Relaxed structures: R32 Ni3S2(10-11) on Pmna PdP2O6(210)

4 cells of Ni3S2(10-11) on 1 of PdP2O6(210), with [1-10-1] along [001]; the film is strained by +3.2% and −4.4% in the plane and +1.0% along its normal. The learned potential PET-MAD placed the film on the substrate, for up to three pairs of terminations. DFT then relaxed up to 6 Å on each side of the interface, with the rest of the substrate held and the rest of the film rigid, and the same atoms of each slab alone.

The interface (36 Ni, 60 O, 20 P, 10 Pd and 24 S atoms), relaxed in r2SCAN+rVV10:
150
Lattice="4.148 0 0 0 15.3867 0 0 0 43.2" pbc="T T F"
O 3.645 0.174 6.78
O 2.579 7.865 6.783
P 0.17 0.472 8.034
O 1.21 1.699 7.955
P 1.909 8.164 8.04
O 0.873 9.397 7.96
O 2.873 3.456 8.553
Pd 1.98 5.273 8.631
O 3.355 11.147 8.57
Pd 0.106 12.961 8.639
O 1.133 7.055 8.763
O 0.948 14.748 8.754
P 2.225 2.192 9.07
P 4.006 9.881 9.078
O 3.31 1.06 9.177
O 2.922 8.748 9.179
O 1.461 2.266 10.369
O 2.866 5.66 10.412
O 0.624 9.95 10.376
O 3.357 13.361 10.409
P 2.071 5.676 11.687
O 1.04 6.885 11.681
P 0.002 13.37 11.687
O 1.033 14.577 11.682
O 1.304 4.465 12.116
O 0.77 12.159 12.108
Pd 2.12 2.647 12.211
Pd 4.107 10.338 12.213
O 2.841 0.791 12.393
O 3.381 8.484 12.393
O 3.111 6.07 12.829
P 0 7.276 12.823
O 3.111 13.763 12.829
P 2.074 14.969 12.823
O 2.841 3.107 14.038
O 3.381 10.8 14.038
O 0.767 7.267 14.106
O 1.307 14.96 14.106
P 2.074 3.097 15.321
O 1.037 4.303 15.315
P 0 10.791 15.321
O 1.037 11.997 15.315
O 1.307 1.889 15.752
O 0.767 9.583 15.752
Pd 2.074 0.05 15.888
Pd 0 7.743 15.888
O 3.381 5.903 16.025
O 2.841 13.596 16.025
O 3.111 3.489 16.462
P 0 4.695 16.456
O 3.111 11.182 16.462
P 2.074 12.389 16.456
O 2.841 0.526 17.671
O 0.767 4.686 17.738
O 3.381 8.219 17.671
O 1.307 12.379 17.738
O 1.037 1.723 18.948
O 1.037 9.416 18.948
P 2.074 0.516 18.953
P 0 8.21 18.953
O 0.731 6.985 19.412
O 1.353 14.675 19.415
O 3.311 3.307 19.473
Pd 4.1 5.123 19.49
O 2.907 10.99 19.481
Pd 2.138 12.812 19.483
P 4.115 2.174 20.046
O 3.115 0.931 20.102
O 3.107 8.614 20.102
P 2.105 9.857 20.058
O 0.68 2.373 21.341
O 3.302 5.353 21.319
O 2.985 13.05 21.286
O 1.413 10.036 21.368
O 0.888 6.781 22.387
O 1.255 14.462 22.366
P 4.013 5.573 22.611
P 2.273 13.246 22.581
O 3.503 0.708 22.953
O 2.815 8.388 22.958
Pd 4.121 2.565 23.308
Pd 2.268 10.26 23.302
O 1.55 12.165 23.329
O 0.601 4.499 23.366
P 1.916 7.31 23.484
P 0.22 14.982 23.451
O 2.906 6.072 23.644
O 3.375 13.754 23.61
O 1.17 7.553 24.735
O 0.984 15.2 24.714
S 3.073 10.168 25.505
S 3.573 2.477 25.558
Ni 0.022 8.307 26.15
Ni 4.137 0.463 26.259
Ni 0.05 4.397 26.306
Ni 4.058 11.925 26.33
S 3.23 6.311 26.461
S 3.114 13.892 26.452
Ni 1.3 2.449 26.998
Ni 1.423 10.177 26.992
Ni 1.145 6.321 27.359
Ni 1.058 13.919 27.364
S 1.159 0.606 28.192
Ni 3.227 1.449 28.242
S 1.218 4.263 28.201
S 1.229 8.349 28.199
Ni 3.326 9.185 28.205
S 1.124 11.925 28.24
Ni 3.209 5.294 28.368
Ni 3.138 12.931 28.387
Ni 0.224 0.445 30.221
Ni 0.216 4.249 30.227
Ni 0.238 8.142 30.215
S 3.288 2.361 30.279
S 3.326 6.224 30.328
S 3.286 10.04 30.274
Ni 0.188 11.938 30.257
S 3.314 13.912 30.326
Ni 1.288 2.366 31.287
Ni 1.288 6.213 31.287
Ni 1.288 10.059 31.287
Ni 1.288 13.906 31.287
S 1.281 0.442 32.306
Ni 3.348 1.388 32.31
S 1.281 4.289 32.306
Ni 3.348 5.235 32.31
S 1.281 8.136 32.306
Ni 3.348 9.082 32.31
S 1.281 11.982 32.306
Ni 3.348 12.928 32.31
Ni 0.301 0.364 34.262
S 3.362 2.301 34.347
Ni 0.301 4.211 34.262
S 3.362 6.148 34.347
Ni 0.301 8.058 34.262
S 3.362 9.995 34.347
Ni 0.301 11.904 34.262
S 3.362 13.841 34.347
Ni 1.316 2.329 35.374
Ni 1.316 6.175 35.374
Ni 1.316 10.022 35.374
Ni 1.316 13.869 35.374
Ni 3.325 1.192 36.239
Ni 3.325 5.038 36.239
Ni 3.325 8.885 36.239
Ni 3.325 12.732 36.239
S 1.253 0.423 36.417
S 1.253 4.269 36.417
S 1.253 8.116 36.417
S 1.253 11.963 36.417

The strained slab of R32 Ni3S2(10-11) alone (36 Ni and 24 S atoms), relaxed in r2SCAN+rVV10:
60
Lattice="4.148 0 0 0 15.3867 0 0 0 24" pbc="T T F"
S 3.344 2.321 6.876
S 3.344 6.167 6.876
S 3.344 10.014 6.876
S 3.344 13.861 6.876
Ni 0.105 0.394 7.022
Ni 0.105 4.241 7.022
Ni 0.105 8.088 7.022
Ni 0.105 11.934 7.022
Ni 1.31 2.373 7.887
Ni 1.31 6.219 7.887
Ni 1.31 10.066 7.887
Ni 1.31 13.913 7.887
S 1.285 0.47 8.938
S 1.285 4.317 8.938
S 1.285 8.163 8.938
S 1.285 12.01 8.938
Ni 3.327 1.475 8.976
Ni 3.327 5.322 8.976
Ni 3.327 9.168 8.976
Ni 3.327 13.015 8.976
Ni 0.278 0.436 10.917
Ni 0.278 4.283 10.917
Ni 0.278 8.13 10.917
Ni 0.278 11.976 10.917
S 3.369 2.372 10.993
S 3.369 6.219 10.993
S 3.369 10.066 10.993
S 3.369 13.912 10.993
Ni 1.353 2.378 11.973
Ni 1.353 6.224 11.973
Ni 1.353 10.071 11.973
Ni 1.353 13.918 11.973
S 1.346 0.454 12.992
Ni 3.413 1.4 12.996
S 1.346 4.301 12.992
Ni 3.413 5.247 12.996
S 1.346 8.147 12.992
Ni 3.413 9.094 12.996
S 1.346 11.994 12.992
Ni 3.413 12.94 12.996
Ni 0.366 0.376 14.947
Ni 0.366 4.223 14.947
Ni 0.366 8.069 14.947
Ni 0.366 11.916 14.947
S 3.426 2.313 15.032
S 3.426 6.16 15.032
S 3.426 10.006 15.032
S 3.426 13.853 15.032
Ni 1.381 2.34 16.059
Ni 1.381 6.187 16.059
Ni 1.381 10.034 16.059
Ni 1.381 13.88 16.059
Ni 3.39 1.203 16.924
Ni 3.39 5.05 16.924
Ni 3.39 8.897 16.924
Ni 3.39 12.743 16.924
S 1.318 0.434 17.103
S 1.318 4.281 17.103
S 1.318 8.128 17.103
S 1.318 11.974 17.103
